Relaxed structures from a DFT study of interstitial Cu in HfZrO4 (P21)

They can include metastable forms and reference structures, such as a clean host or a free molecule. Learned potentials proposed many of the starting structures, and made any amorphous part.

A periodic cell (CuHf16O64Zr16, charge +3), relaxed in HSE06:
97
Lattice="-0.0046 0 10.5321 10.0993 0 5.2652 -0.0023 10.1551 5.266" pbc="T T T"
O 2.246 0.884 1.832
Zr 1.167 2.556 2.525
Zr 3.87 0.03 2.763
O 2.837 3.274 3.41
O 0.199 1.302 3.846
O 5.219 1.279 3.822
O 0.19 6.355 3.889
O 0.161 3.822 4.084
O 2.857 0.712 4.525
O 7.92 0.732 4.545
O 2.818 5.86 4.689
Hf 3.86 2.478 5.141
Hf 1.102 5.074 5.497
O 2.187 3.299 5.987
O 7.267 3.279 5.99
O 2.2 8.408 6.016
O 4.885 1.208 6.447
O 9.935 1.299 6.484
O 4.858 6.335 6.468
O 4.885 3.771 6.692
O 2.197 0.73 7.158
O 7.251 0.727 7.167
O 7.205 5.78 7.22
O 2.142 5.806 7.26
Zr 1.184 2.535 7.721
Zr 6.263 2.523 7.721
Zr 1.162 7.641 7.731
Zr 6.231 7.605 7.751
Zr 3.875 5.033 7.975
Zr 8.938 0.038 8.051
Zr 8.921 5.089 8.089
O 2.891 3.215 8.562
O 7.907 3.288 8.641
O 7.927 8.348 8.617
O 2.857 8.369 8.61
O 5.234 1.224 9.056
O 0.188 1.278 9.12
O 5.158 6.342 9.094
O 0.145 6.377 9.147
O 0.13 3.825 9.328
O 5.216 3.784 9.345
O 0.18 8.912 9.305
O 5.253 8.914 9.297
O 2.855 0.66 9.759
O 7.925 0.745 9.812
O 7.928 5.846 9.815
O 2.751 5.832 9.861
Hf 3.907 2.335 10.238
Hf 3.88 7.729 10.303
Hf 8.92 2.531 10.381
Hf 8.945 7.652 10.352
Hf 6.338 5.037 10.638
Hf 1.153 0.005 10.699
Hf 0.926 5.137 10.691
Hf 1.179 10.146 10.707
Hf 6.264 10.13 10.689
O 2.352 3.511 11.096
Cu 3.589 4.863 11.11
O 7.212 3.28 11.251
O 7.246 8.332 11.256
O 2.204 8.359 11.26
O 4.693 6.209 11.602
O 4.912 1.264 11.704
O 9.927 1.273 11.729
O 9.865 6.368 11.78
O 4.886 8.79 11.925
O 9.916 8.915 11.927
O 4.756 3.828 11.98
O 9.888 3.814 11.961
O 7.138 5.79 12.444
O 7.247 0.754 12.454
O 2.127 5.745 12.503
Zr 6.233 2.522 13.022
Zr 1.19 7.62 13.023
Zr 6.291 7.628 13.045
Zr 8.934 0.003 13.312
Zr 8.869 5.089 13.33
Zr 3.864 10.083 13.264
Zr 3.787 5.103 13.664
O 7.879 3.277 13.887
O 2.898 8.28 13.883
O 7.916 8.372 13.886
O 5.231 6.37 14.42
O 5.194 3.81 14.649
O 0.205 8.898 14.575
O 5.25 8.892 14.588
O 7.899 5.842 15.084
Hf 8.901 2.506 15.616
Hf 8.914 7.669 15.638
Hf 3.893 7.679 15.682
Hf 6.253 5.072 15.995
Hf 6.267 10.133 15.965
O 7.236 8.357 16.525
O 9.825 6.382 17.055
O 9.959 3.813 17.212
O 4.872 8.887 17.215
O 9.928 8.892 17.201

A periodic cell (CuHf16O64Zr16, charge +2, net moment 1 μB), relaxed in HSE06:
97
Lattice="-0.0046 0 10.5321 10.0993 0 5.2652 -0.0023 10.1551 5.266" pbc="T T T"
O 2.22 0.825 1.863
Zr 1.189 2.571 2.478
Zr 3.869 0.029 2.775
O 2.858 3.273 3.398
O 0.201 1.296 3.834
O 5.225 1.281 3.835
O 0.191 6.355 3.874
O 0.176 3.821 4.062
O 2.865 0.716 4.543
O 7.919 0.731 4.546
O 2.838 5.851 4.654
Hf 3.86 2.494 5.14
Hf 1.121 5.078 5.473
O 2.187 3.294 5.986
O 7.25 3.271 5.992
O 2.192 8.388 6.002
O 4.879 1.239 6.462
O 9.927 1.296 6.477
O 4.851 6.342 6.485
O 4.878 3.791 6.708
O 2.186 0.729 7.166
O 7.241 0.729 7.174
O 2.145 5.805 7.219
O 7.207 5.786 7.225
Zr 1.18 2.537 7.723
Zr 6.248 2.533 7.737
Zr 1.173 7.631 7.735
Zr 6.228 7.611 7.753
Zr 3.858 5.056 8.008
Zr 8.93 0.028 8.054
Zr 8.919 5.09 8.085
O 2.88 3.23 8.58
O 7.914 3.283 8.63
O 7.929 8.34 8.609
O 2.865 8.375 8.606
O 5.224 1.23 9.073
O 0.182 1.275 9.116
O 5.172 6.34 9.113
O 0.133 6.369 9.13
O 0.14 3.817 9.317
O 0.177 8.903 9.309
O 5.252 8.908 9.302
O 5.215 3.783 9.364
O 2.849 0.664 9.774
O 7.921 0.742 9.812
O 7.926 5.837 9.825
O 2.729 5.874 9.8
Hf 3.877 2.358 10.272
Hf 3.881 7.707 10.32
Hf 8.931 2.533 10.363
Hf 8.938 7.645 10.355
Hf 1.148 0 10.702
Hf 6.315 5.048 10.677
Hf 0.956 5.122 10.678
Hf 6.252 10.15 10.694
Hf 1.174 10.152 10.697
Cu 3.575 4.869 11.099
O 7.243 3.282 11.248
O 2.276 3.397 11.155
O 7.24 8.342 11.244
O 2.2 8.363 11.255
O 4.894 1.256 11.711
O 9.921 1.274 11.729
O 4.776 6.292 11.676
O 9.879 6.364 11.763
O 9.901 3.816 11.95
O 4.878 8.848 11.918
O 9.917 8.907 11.934
O 4.84 3.826 12.015
O 7.237 0.737 12.448
O 2.148 5.742 12.482
O 7.176 5.799 12.457
Zr 6.226 2.53 13.008
Zr 1.191 7.618 13.008
Zr 6.249 7.622 13.008
Zr 8.927 0.001 13.312
Zr 8.878 5.085 13.327
Zr 3.86 10.102 13.276
Zr 3.84 5.096 13.62
O 7.887 3.271 13.883
O 2.896 8.286 13.875
O 7.903 8.356 13.876
O 5.25 6.366 14.441
O 0.2 8.894 14.574
O 5.24 8.889 14.582
O 5.206 3.812 14.664
O 7.91 5.817 15.102
Hf 8.895 2.515 15.618
Hf 8.901 7.655 15.624
Hf 3.888 7.67 15.675
Hf 6.25 5.078 16.008
Hf 6.256 10.134 15.961
O 7.227 8.349 16.519
O 9.846 6.379 17.038
O 9.924 3.822 17.201
O 4.868 8.888 17.214
O 9.924 8.892 17.199

A periodic cell (CuHf16O64Zr16, charge +1), relaxed in HSE06:
97
Lattice="-0.0046 0 10.5321 10.0993 0 5.2652 -0.0023 10.1551 5.266" pbc="T T T"
O 2.187 0.752 1.909
Zr 1.194 2.56 2.46
Zr 3.866 0.027 2.789
O 2.877 3.274 3.371
O 0.193 1.279 3.847
O 5.231 1.284 3.845
O 0.189 6.351 3.861
O 0.184 3.816 4.052
O 2.87 0.728 4.561
O 7.919 0.73 4.55
O 2.854 5.838 4.606
Hf 3.866 2.519 5.125
Hf 1.176 0.002 5.431
Hf 6.246 0.011 5.438
Hf 1.147 5.078 5.451
O 2.184 3.281 5.978
O 7.235 3.265 5.983
O 2.19 8.366 5.992
O 4.873 1.268 6.472
O 9.908 1.283 6.482
O 4.849 6.353 6.5
O 4.867 3.81 6.694
O 2.175 0.728 7.181
O 7.232 0.722 7.188
O 2.156 5.798 7.184
O 7.203 5.79 7.223
Zr 1.176 2.539 7.723
Zr 6.24 2.542 7.739
Zr 1.192 7.62 7.743
Zr 6.228 7.62 7.755
Zr 3.858 5.074 8.033
Zr 8.925 0.014 8.061
Zr 8.908 5.087 8.088
O 2.878 3.248 8.593
O 7.933 3.264 8.615
O 7.931 8.334 8.609
O 2.875 8.384 8.61
O 5.218 1.24 9.089
O 0.179 1.273 9.12
O 5.186 6.342 9.141
O 0.124 6.359 9.117
O 0.151 3.808 9.309
O 5.257 3.776 9.324
O 0.187 8.89 9.323
O 5.253 8.904 9.314
O 2.705 5.937 9.724
O 2.852 0.676 9.798
O 7.913 0.738 9.82
O 7.914 5.828 9.832
Hf 3.866 2.412 10.295
Hf 3.884 7.688 10.342
Hf 8.929 2.535 10.358
Hf 8.93 7.633 10.366
Hf 1.155 0.001 10.714
Hf 0.98 5.105 10.673
Hf 6.268 5.067 10.703
Cu 3.5 4.864 11.043
O 2.164 3.228 11.197
O 7.253 3.286 11.248
O 7.245 8.359 11.248
O 2.202 8.367 11.26
O 4.88 1.268 11.723
O 9.914 1.275 11.738
O 9.897 6.356 11.748
O 4.862 6.385 11.762
O 9.911 3.814 11.942
O 4.875 8.897 11.925
O 9.925 8.894 11.949
O 4.883 3.836 11.987
O 2.158 5.743 12.449
O 7.229 0.725 12.453
O 7.205 5.808 12.465
Zr 6.236 2.534 13.001
Zr 1.189 7.62 13.002
Zr 6.229 7.633 13.001
Zr 8.923 0 13.321
Zr 8.882 5.081 13.316
Zr 3.855 10.127 13.297
Zr 3.88 5.099 13.528
O 7.904 3.259 13.878
O 2.894 8.293 13.871
O 7.916 8.348 13.883
O 5.262 6.366 14.451
O 5.225 3.818 14.635
O 0.196 8.889 14.585
O 5.236 8.891 14.584
O 7.916 5.8 15.111
Hf 8.896 2.52 15.625
Hf 8.897 7.643 15.621
Hf 3.882 7.654 15.665
Hf 6.24 5.084 16.002
Hf 6.242 10.142 15.965
O 7.223 8.346 16.52
O 9.863 6.374 17.028
O 9.894 3.828 17.196
O 4.868 8.894 17.216
O 9.924 8.891 17.207

A periodic cell (CuHf16O64Zr16, net moment 1 μB), relaxed in HSE06:
97
Lattice="-0.0046 0 10.5321 10.0993 0 5.2652 -0.0023 10.1551 5.266" pbc="T T T"
O 2.191 0.765 1.911
Zr 1.199 2.57 2.45
Zr 3.874 0.058 2.791
O 2.888 3.269 3.362
O 0.203 1.271 3.847
O 5.242 1.295 3.857
O 0.184 6.351 3.86
O 0.204 3.816 4.048
O 2.876 0.743 4.572
O 7.919 0.729 4.557
O 2.855 5.828 4.594
Hf 3.876 2.538 5.127
Hf 1.179 0.008 5.434
Hf 6.246 0.007 5.443
Hf 1.157 5.075 5.455
O 2.173 3.267 5.968
O 7.241 3.267 5.97
O 2.191 8.347 6.003
O 4.874 1.266 6.474
O 9.912 1.275 6.481
O 4.866 6.37 6.507
O 4.861 3.807 6.673
O 2.169 0.727 7.189
O 7.246 0.699 7.185
O 2.156 5.771 7.194
O 7.207 5.787 7.224
Zr 1.165 2.531 7.72
Zr 6.252 2.528 7.714
Zr 1.224 7.576 7.777
Zr 6.215 7.617 7.755
Zr 8.941 0.001 8.068
Zr 3.857 5.011 8.135
Zr 8.903 5.076 8.096
O 2.895 3.185 8.568
O 7.986 3.228 8.585
O 7.929 8.327 8.614
O 2.873 8.446 8.609
O 5.224 1.221 9.092
O 0.178 1.266 9.121
O 0.064 6.352 9.102
O 5.194 6.363 9.163
O 5.415 3.704 9.255
O 0.164 3.809 9.3
O 0.187 8.874 9.347
O 5.255 8.916 9.312
O 2.574 6.122 9.712
O 2.854 0.684 9.816
O 7.92 0.729 9.828
O 7.906 5.814 9.832
Hf 3.9 2.469 10.292
Hf 8.933 2.536 10.348
Hf 3.867 7.718 10.344
Hf 8.93 7.618 10.373
Hf 0.975 5.113 10.674
Hf 6.223 5.06 10.688
Cu 3.513 4.914 10.904
O 2.157 3.258 11.206
O 7.269 3.286 11.25
O 7.243 8.35 11.247
O 2.21 8.407 11.289
O 4.887 1.28 11.731
O 9.911 1.27 11.739
O 9.894 6.343 11.745
O 4.814 6.384 11.774
O 9.909 3.812 11.936
O 4.88 8.903 11.938
O 4.898 3.829 11.989
O 9.939 8.876 11.974
O 2.145 5.752 12.441
O 7.229 0.717 12.457
O 7.184 5.807 12.454
Zr 6.243 2.537 13.002
Zr 1.186 7.62 13.01
Zr 6.219 7.629 13.003
Zr 8.862 5.074 13.305
Zr 3.845 10.132 13.322
Zr 3.874 5.097 13.484
O 7.919 3.248 13.877
O 2.882 8.299 13.887
O 7.902 8.349 13.884
O 5.246 6.363 14.441
O 5.234 3.824 14.617
O 0.19 8.885 14.602
O 5.232 8.878 14.595
O 7.884 5.802 15.105
Hf 8.911 2.52 15.625
Hf 8.878 7.638 15.619
Hf 3.883 7.638 15.675
Hf 6.213 5.087 16.008
Hf 1.169 10.145 15.991
Hf 6.231 10.15 15.961
O 7.216 8.35 16.523
O 9.855 6.377 17.024
O 9.884 3.829 17.188
O 4.863 8.907 17.222
O 9.921 8.889 17.22
Zr 8.917 10.146 18.596

A periodic cell (CuHf16O64Zr16, charge -1), relaxed in HSE06:
97
Lattice="-0.0046 0 10.5321 10.0993 0 5.2652 -0.0023 10.1551 5.266" pbc="T T T"
O 2.014 0.554 1.964
Zr 1.095 2.459 2.537
Zr 3.868 0.096 2.81
O 2.477 3.836 3.661
O 0.196 6.295 3.795
O 0.173 1.234 3.906
O 5.428 1.216 3.944
O 0.042 3.77 4.112
O 2.872 0.679 4.614
O 7.985 0.697 4.587
Hf 3.863 2.486 4.982
Hf 1.314 4.949 5.324
O 2.218 3.177 6.028
O 7.253 3.28 5.953
O 2.199 8.367 5.966
O 4.852 1.291 6.449
O 9.858 1.271 6.515
O 4.875 6.392 6.486
O 4.889 3.848 6.662
O 2.143 0.677 7.223
O 7.215 0.688 7.198
O 2.195 5.745 7.154
O 7.223 5.793 7.191
Zr 1.184 2.525 7.742
Zr 6.222 2.551 7.69
Zr 1.209 7.589 7.695
Zr 6.23 7.64 7.748
Zr 3.875 0.01 8.018
Zr 3.885 5.092 8.044
Zr 8.9 5.044 8.066
O 7.896 3.219 8.598
O 2.884 3.26 8.613
O 2.868 8.299 8.604
O 7.942 8.32 8.608
O 5.222 1.289 9.048
O 0.203 1.258 9.148
O 0.2 6.326 9.096
O 5.24 6.354 9.127
O 0.213 3.793 9.344
O 5.266 3.822 9.302
O 0.191 8.862 9.32
O 5.236 8.88 9.318
O 2.881 0.718 9.84
O 7.924 0.721 9.81
O 2.874 5.793 9.814
O 7.901 5.798 9.814
Hf 3.918 2.507 10.248
Hf 3.86 7.627 10.333
Hf 8.876 2.517 10.408
Hf 8.961 7.561 10.36
Hf 1.204 5.061 10.715
Hf 6.222 5.099 10.711
Hf 1.16 10.126 10.721
Hf 6.252 10.147 10.702
O 7.268 8.316 11.227
O 2.195 8.357 11.239
O 2.236 3.217 11.301
O 7.231 3.307 11.26
O 5.003 1.264 11.624
O 9.96 6.295 11.685
O 9.906 1.252 11.765
O 4.882 6.397 11.758
O 4.858 3.869 11.948
O 9.903 8.849 11.928
O 4.89 8.908 11.923
O 9.947 3.778 11.965
O 2.224 5.877 12.401
O 7.277 0.714 12.455
O 7.246 5.811 12.455
Cu 3.521 2.695 12.84
Zr 6.221 2.52 13.013
Zr 1.198 7.618 13.002
Zr 6.266 7.651 12.97
Zr 8.947 5.064 13.301
Zr 8.926 10.132 13.324
Zr 3.868 5.282 13.424
O 2.919 8.349 13.847
O 7.936 3.246 13.875
O 7.94 8.329 13.882
O 5.293 6.424 14.429
O 5.196 3.869 14.566
O 0.211 8.846 14.587
O 5.272 8.938 14.552
O 7.939 5.783 15.087
O 2.89 6.042 15.129
Hf 8.926 2.535 15.623
Hf 8.945 7.579 15.622
Hf 3.917 7.735 15.666
Hf 6.288 10.116 15.947
Hf 6.232 5.1 15.974
Hf 1.164 10.142 15.981
O 7.255 8.317 16.503
O 9.935 6.325 16.984
O 9.947 3.801 17.225
O 4.894 8.933 17.217
O 9.922 8.864 17.213
Zr 8.931 10.141 18.618

A periodic cell (CuHf16O64Zr16, charge -2, net moment 1 μB), relaxed in HSE06:
97
Lattice="-0.0046 0 10.5321 10.0993 0 5.2652 -0.0023 10.1551 5.266" pbc="T T T"
O 2.022 0.51 1.969
Zr 1.081 2.476 2.517
Zr 3.877 0.084 2.82
O 2.508 3.836 3.662
O 0.198 6.303 3.787
O 0.189 1.217 3.943
O 5.458 1.192 3.988
O 0.035 3.796 4.117
O 2.894 0.661 4.63
O 7.993 0.687 4.594
Hf 3.891 2.478 4.99
Hf 1.321 4.943 5.317
O 2.22 3.17 6.022
O 7.246 3.277 5.962
O 2.196 8.348 5.957
O 9.854 1.248 6.494
O 4.857 1.291 6.475
O 4.878 6.39 6.478
O 4.892 3.847 6.664
O 2.197 5.739 7.15
O 2.146 0.682 7.225
O 7.225 0.693 7.206
O 7.226 5.798 7.193
Zr 1.183 2.53 7.742
Zr 6.22 2.553 7.702
Zr 1.205 7.588 7.687
Zr 6.233 7.64 7.748
Zr 3.879 0.023 8.033
Zr 3.889 5.093 8.041
Zr 8.907 5.046 8.058
O 7.893 3.23 8.604
O 2.897 3.255 8.598
O 2.874 8.278 8.601
O 7.942 8.319 8.604
O 0.207 1.264 9.146
O 5.227 1.294 9.069
O 0.191 6.327 9.083
O 5.243 6.349 9.121
O 0.212 3.801 9.314
O 5.263 3.825 9.297
O 0.199 8.858 9.321
O 5.24 8.868 9.323
O 2.878 0.728 9.846
O 7.923 0.731 9.81
O 2.877 5.793 9.806
O 7.898 5.802 9.812
Hf 3.899 2.533 10.282
Hf 3.862 7.622 10.336
Hf 8.882 2.526 10.405
Hf 8.966 7.558 10.356
Hf 1.198 5.06 10.708
Hf 6.219 5.093 10.712
Hf 1.163 10.137 10.723
Hf 6.26 10.14 10.722
O 2.2 3.265 11.229
O 7.269 8.304 11.226
O 2.196 8.355 11.236
O 7.224 3.307 11.258
O 4.982 1.252 11.625
O 9.964 6.292 11.675
O 9.901 1.258 11.776
O 4.889 6.399 11.751
O 4.809 3.878 11.902
O 9.897 8.839 11.929
O 4.889 8.909 11.934
O 9.949 3.777 11.957
O 2.228 5.888 12.398
O 7.269 0.696 12.455
O 7.244 5.811 12.455
Cu 3.539 2.618 12.931
Zr 6.173 2.505 13.01
Zr 1.2 7.626 13
Zr 6.266 7.649 12.973
Zr 8.938 5.048 13.3
Zr 8.952 10.15 13.329
Zr 3.868 5.259 13.415
O 7.927 3.261 13.893
O 7.939 8.343 13.88
O 2.912 8.373 13.852
O 5.284 6.425 14.419
O 5.221 3.885 14.583
O 0.209 8.85 14.588
O 5.272 8.939 14.557
O 7.933 5.801 15.087
O 2.879 6.048 15.115
Hf 8.925 2.542 15.615
Hf 8.949 7.585 15.615
Hf 3.914 7.727 15.655
Hf 6.285 10.127 15.947
Hf 6.233 5.1 15.97
Hf 1.168 10.142 15.988
O 7.255 8.316 16.498
O 9.935 6.345 16.983
O 9.906 3.828 17.173
O 4.894 8.923 17.214
O 9.923 8.875 17.212
Zr 8.928 10.149 18.624

A periodic cell (CuHf16O64Zr16, charge -3), relaxed in HSE06:
97
Lattice="-0.0046 0 10.5321 10.0993 0 5.2652 -0.0023 10.1551 5.266" pbc="T T T"
O 1.897 0.359 2.016
Zr 1.171 2.462 2.417
Zr 3.826 0.104 2.762
O 2.513 3.811 3.602
O 0.179 6.308 3.77
O 0.193 1.264 3.907
O 5.499 1.194 4.025
O 0.034 3.81 4.087
O 2.901 0.664 4.607
O 8.009 0.673 4.597
Hf 3.927 2.485 4.989
Hf 1.304 4.941 5.303
Hf 1.166 0.004 5.434
O 2.158 8.304 5.919
O 2.208 3.176 5.99
O 7.231 3.272 5.972
O 4.853 1.287 6.496
O 9.858 1.264 6.47
O 4.859 6.391 6.471
O 4.887 3.846 6.679
O 2.175 5.73 7.147
O 2.142 0.688 7.22
O 7.227 0.698 7.21
O 7.212 5.807 7.207
Zr 1.177 2.545 7.727
Zr 6.192 2.552 7.727
Zr 1.195 7.603 7.666
Zr 6.202 7.65 7.748
Zr 3.872 0.032 8.041
Zr 8.901 5.043 8.043
Zr 3.865 5.075 8.05
Zr 8.969 0.015 8.05
O 2.884 3.238 8.574
O 7.872 3.236 8.61
O 2.867 8.254 8.581
O 7.924 8.319 8.591
O 0.205 1.274 9.128
O 5.208 1.286 9.091
O 5.224 6.343 9.109
O 0.161 6.357 9.058
O 0.167 3.836 9.259
O 5.225 3.815 9.322
O 0.183 8.883 9.311
O 5.225 8.87 9.309
O 7.928 0.733 9.804
O 2.854 5.799 9.794
O 7.876 5.789 9.815
O 2.856 0.686 9.886
Hf 8.937 7.545 10.338
Hf 3.853 7.623 10.317
Hf 3.812 2.509 10.359
Hf 8.886 2.54 10.384
Hf 1.155 5.085 10.671
Hf 6.197 5.064 10.706
Hf 6.259 10.138 10.73
O 2.013 3.291 11.062
O 7.243 8.288 11.211
O 2.182 8.364 11.213
O 7.216 3.306 11.261
O 5.019 1.25 11.644
O 9.953 6.289 11.654
O 4.877 6.391 11.732
O 9.903 1.268 11.753
O 9.93 3.779 11.927
O 4.742 3.855 11.914
O 9.845 8.824 11.9
O 4.87 8.906 11.933
O 7.281 0.678 12.447
O 2.212 5.891 12.379
O 7.222 5.815 12.454
Zr 6.171 2.491 13.032
Cu 3.597 2.563 12.973
Zr 1.191 7.624 12.975
Zr 6.251 7.647 12.967
Zr 8.921 5.052 13.282
Zr 3.861 5.235 13.395
O 2.894 8.376 13.838
O 7.919 3.279 13.9
O 7.922 8.362 13.867
O 5.263 6.434 14.407
O 5.256 8.938 14.55
O 5.258 3.916 14.612
O 0.188 8.842 14.568
O 7.918 5.817 15.083
O 2.863 6.026 15.099
Hf 8.912 2.562 15.606
Hf 8.927 7.606 15.6
Hf 3.9 7.714 15.635
Hf 6.28 10.131 15.937
Hf 6.232 5.111 15.983
Hf 1.124 10.109 15.968
O 7.232 8.311 16.49
O 9.904 6.365 16.974
O 9.85 3.834 17.153
O 4.865 8.924 17.19
O 9.916 8.887 17.194
Zr 8.925 10.153 18.614

A periodic cell (CuHf16O64Zr16, charge +3, net moment 2 μB), relaxed in HSE06:
97
Lattice="-0.0046 0 10.5321 10.0993 0 5.2652 -0.0023 10.1551 5.266" pbc="T T T"
O 2.232 0.847 1.843
Zr 1.191 2.565 2.493
Zr 3.869 0.026 2.767
O 2.862 3.271 3.409
O 0.198 1.296 3.833
O 5.217 1.278 3.83
O 0.234 6.348 3.836
O 0.171 3.819 4.064
O 2.859 0.712 4.534
O 7.911 0.732 4.538
O 2.841 5.847 4.624
Hf 3.851 2.472 5.151
Hf 1.169 0 5.419
Hf 1.13 5.069 5.471
O 2.193 3.297 5.989
O 7.262 3.271 6.007
O 2.195 8.394 5.999
O 4.878 1.227 6.462
O 9.928 1.298 6.478
O 4.853 6.336 6.491
O 4.895 3.781 6.736
O 2.181 0.72 7.155
O 7.244 0.73 7.165
O 2.156 5.81 7.228
O 7.223 5.804 7.231
Zr 1.177 2.526 7.713
Zr 6.26 2.514 7.739
Zr 1.169 7.635 7.721
Zr 6.225 7.619 7.753
Zr 3.867 5.042 8.004
Zr 8.933 0.028 8.05
Zr 8.929 5.09 8.085
O 2.863 3.228 8.58
O 7.888 3.31 8.648
O 7.931 8.347 8.608
O 2.858 8.371 8.61
O 5.217 1.244 9.071
O 0.177 1.269 9.115
O 0.128 6.359 9.102
O 5.16 6.352 9.125
O 0.116 3.798 9.299
O 0.175 8.897 9.305
O 5.252 8.914 9.295
O 5.148 3.818 9.425
O 2.839 0.656 9.761
O 7.913 0.756 9.799
O 7.941 5.846 9.825
O 2.711 5.873 9.847
Hf 3.86 2.34 10.278
Hf 3.883 7.732 10.319
Hf 8.923 2.538 10.366
Hf 8.934 7.648 10.35
Hf 0.902 5.096 10.625
Hf 1.144 0.003 10.702
Hf 6.327 5.06 10.672
Hf 6.248 10.146 10.687
O 2.274 3.425 11.141
Cu 3.533 4.894 11.158
O 7.244 8.343 11.246
O 7.233 3.297 11.253
O 2.192 8.358 11.263
O 4.897 1.254 11.706
O 9.916 1.274 11.72
O 4.741 6.282 11.692
O 9.886 6.361 11.741
O 9.901 3.816 11.945
O 4.88 8.843 11.914
O 9.914 8.909 11.922
O 4.82 3.828 12.036
O 7.236 0.743 12.435
O 2.224 5.659 12.429
O 7.156 5.81 12.458
Zr 6.233 2.512 13.008
Zr 6.259 7.641 13.018
Zr 1.161 7.692 13.011
Zr 8.914 0.013 13.307
Zr 8.861 5.076 13.304
Zr 3.857 10.102 13.272
Zr 3.943 5.059 13.683
O 7.876 3.27 13.883
O 2.893 8.276 13.866
O 7.905 8.362 13.884
O 5.297 6.37 14.471
O 0.204 8.895 14.559
O 5.233 8.894 14.575
O 5.227 3.796 14.699
O 7.939 5.801 15.114
Hf 8.881 2.499 15.616
Hf 8.902 7.65 15.624
Hf 3.89 7.669 15.676
Hf 6.28 5.079 16.038
Hf 6.257 10.132 15.952
O 7.231 8.351 16.516
O 9.895 6.388 17.038
O 9.932 3.823 17.203
O 4.867 8.886 17.208
O 9.913 8.907 17.193

A periodic cell (CuHf16O64Zr16, charge +3), relaxed in DD-RSH-CAM:
97
Lattice="-0.0046 0 10.5321 10.0993 0 5.2652 -0.0023 10.1551 5.266" pbc="T T T"
O 2.265 0.906 1.811
Zr 1.167 2.533 2.537
Zr 3.86 0.019 2.755
O 2.807 3.289 3.429
O 0.173 1.29 3.824
O 5.193 1.277 3.795
O 0.177 6.346 3.871
O 0.138 3.814 4.105
O 2.833 0.728 4.501
O 7.897 0.753 4.523
O 2.801 5.879 4.681
Hf 3.847 2.462 5.144
Hf 1.107 5.059 5.499
O 2.203 3.317 6.004
O 7.289 3.301 6.013
O 2.219 8.427 6.035
O 4.9 1.197 6.424
O 4.874 6.327 6.448
O 9.945 1.288 6.465
O 4.906 3.762 6.719
O 2.219 0.751 7.133
O 7.271 0.751 7.15
O 7.231 5.808 7.199
O 2.158 5.828 7.254
Zr 1.19 2.518 7.72
Zr 6.269 2.509 7.726
Zr 1.165 7.631 7.733
Zr 6.236 7.597 7.749
Zr 8.928 0.02 8.045
Zr 3.871 5.022 7.97
Zr 8.921 5.08 8.082
O 2.87 3.231 8.565
O 2.838 8.381 8.627
O 7.905 8.372 8.634
O 7.875 3.323 8.663
O 5.207 1.226 9.031
O 0.166 1.266 9.096
O 5.147 6.345 9.057
O 0.145 6.361 9.136
O 0.108 3.812 9.347
O 0.163 8.9 9.322
O 5.237 8.913 9.309
O 5.184 3.789 9.378
O 2.827 0.671 9.733
O 7.9 0.768 9.788
O 7.916 5.869 9.793
O 2.77 5.821 9.879
Hf 3.886 2.317 10.237
Hf 3.88 7.718 10.305
Hf 8.911 2.517 10.383
Hf 8.94 7.641 10.354
Hf 6.354 5.028 10.632
Hf 0.942 5.118 10.684
Hf 1.183 10.129 10.703
Hf 6.272 10.117 10.686
O 2.385 3.535 11.098
Cu 3.617 4.864 11.112
O 7.227 3.297 11.273
O 2.224 8.375 11.277
O 7.267 8.355 11.276
O 4.727 6.199 11.56
O 4.925 1.261 11.682
O 9.94 1.262 11.709
O 9.88 6.358 11.767
O 4.9 8.777 11.941
O 9.93 8.906 11.945
O 4.757 3.84 12.014
O 9.902 3.804 11.983
O 7.264 0.78 12.436
O 7.164 5.813 12.428
O 2.162 5.767 12.499
Zr 6.23 2.511 13.021
Zr 1.197 7.604 13.029
Zr 6.298 7.618 13.052
Zr 8.866 5.076 13.334
Zr 3.859 10.07 13.258
Zr 3.777 5.089 13.681
O 7.85 3.303 13.903
O 2.88 8.303 13.898
O 7.897 8.393 13.906
O 5.215 6.367 14.4
O 0.188 8.889 14.591
O 5.236 8.891 14.601
O 5.168 3.806 14.678
O 7.883 5.863 15.066
Hf 8.891 2.492 15.618
Hf 8.91 7.651 15.643
Hf 3.893 7.673 15.686
Hf 6.262 5.063 15.995
Hf 1.152 10.145 15.961
Hf 6.271 10.125 15.959
O 7.258 8.382 16.542
O 9.85 6.37 17.039
O 9.991 3.806 17.237
O 4.884 8.88 17.229
O 9.947 8.88 17.221
Zr 8.922 10.142 18.572
